Relaxed surfaces of ScN2Ti (P4/nmm)

Miller indices refer to the conventional cell with roughly a = 3.1 Å, c = 8.7 Å. A slab's termination, or an adsorbate's site, needn't be the most stable one. Unless it was free, the lattice is the bulk crystal's, which may come from another functional.

A (001) slab (4 N, 2 Sc and 2 Ti atoms), relaxed in r2SCAN:
8
Lattice="3.0848 0 0 0 3.0848 0 0 0 21.3502" pbc="T T F"
N 0.771 0.771 7.491
Sc 2.314 2.314 7.503
Ti 0.771 0.771 9.635
N 2.314 2.314 9.628
N 0.771 0.771 11.722
Ti 2.314 2.314 11.715
Sc 0.771 0.771 13.847
N 2.314 2.314 13.86

A (001) slab with H added as an adsorbate (1 H, 16 N, 8 Sc and 8 Ti atoms), relaxed in r2SCAN with the first 16 atoms held:
33
Lattice="6.1697 0 0 0 6.1697 0 0 0 21.3502" pbc="T T F"
N 0.771 0.771 6.241
N 3.856 0.771 6.241
N 0.771 3.856 6.241
N 3.856 3.856 6.241
Sc 2.314 2.314 6.253
Sc 5.398 2.314 6.253
Sc 2.314 5.398 6.253
Sc 5.398 5.398 6.253
Ti 0.771 0.771 8.385
Ti 3.856 0.771 8.385
N 2.314 2.314 8.378
N 5.398 2.314 8.378
Ti 0.771 3.856 8.385
Ti 3.856 3.856 8.385
N 2.314 5.398 8.378
N 5.398 5.398 8.378
N 0.771 0.769 10.512
N 3.856 0.782 10.454
Ti 2.251 2.314 10.483
Ti 5.461 2.314 10.483
N 3.856 3.846 10.454
N 0.771 3.858 10.512
Ti 2.265 5.398 10.5
Ti 5.447 5.398 10.5
N 2.373 5.398 12.468
N 5.34 5.398 12.468
Sc 3.856 0.784 12.568
N 2.297 2.314 12.622
N 5.415 2.314 12.622
Sc 3.856 3.843 12.568
Sc 0.771 0.716 12.801
Sc 0.771 3.912 12.801
H 0.771 5.398 14.36

A (001) slab with H added as an adsorbate (1 H, 16 N, 8 Sc and 8 Ti atoms), relaxed in r2SCAN with the first 16 atoms held:
33
Lattice="6.1697 0 0 0 6.1697 0 0 0 21.3502" pbc="T T F"
N 0.771 0.771 6.241
N 3.856 0.771 6.241
N 0.771 3.856 6.241
N 3.856 3.856 6.241
Sc 2.314 2.314 6.253
Sc 5.398 2.314 6.253
Sc 2.314 5.398 6.253
Sc 5.398 5.398 6.253
Ti 0.771 0.771 8.385
Ti 3.856 0.771 8.385
N 2.314 2.314 8.378
N 5.398 2.314 8.378
Ti 0.771 3.856 8.385
Ti 3.856 3.856 8.385
N 2.314 5.398 8.378
N 5.398 5.398 8.378
Ti 2.313 2.314 10.363
Ti 5.397 5.398 10.437
N 0.778 0.779 10.491
N 3.847 0.779 10.491
Ti 5.398 2.314 10.472
N 0.778 3.849 10.491
N 3.847 3.848 10.491
Ti 2.312 5.398 10.472
Sc 0.743 0.745 12.604
Sc 3.881 0.745 12.603
N 5.397 2.314 12.622
Sc 0.743 3.882 12.604
Sc 3.881 3.882 12.603
N 2.312 5.398 12.623
N 5.397 5.398 12.683
N 2.312 2.314 13.012
H 2.313 2.314 14.044
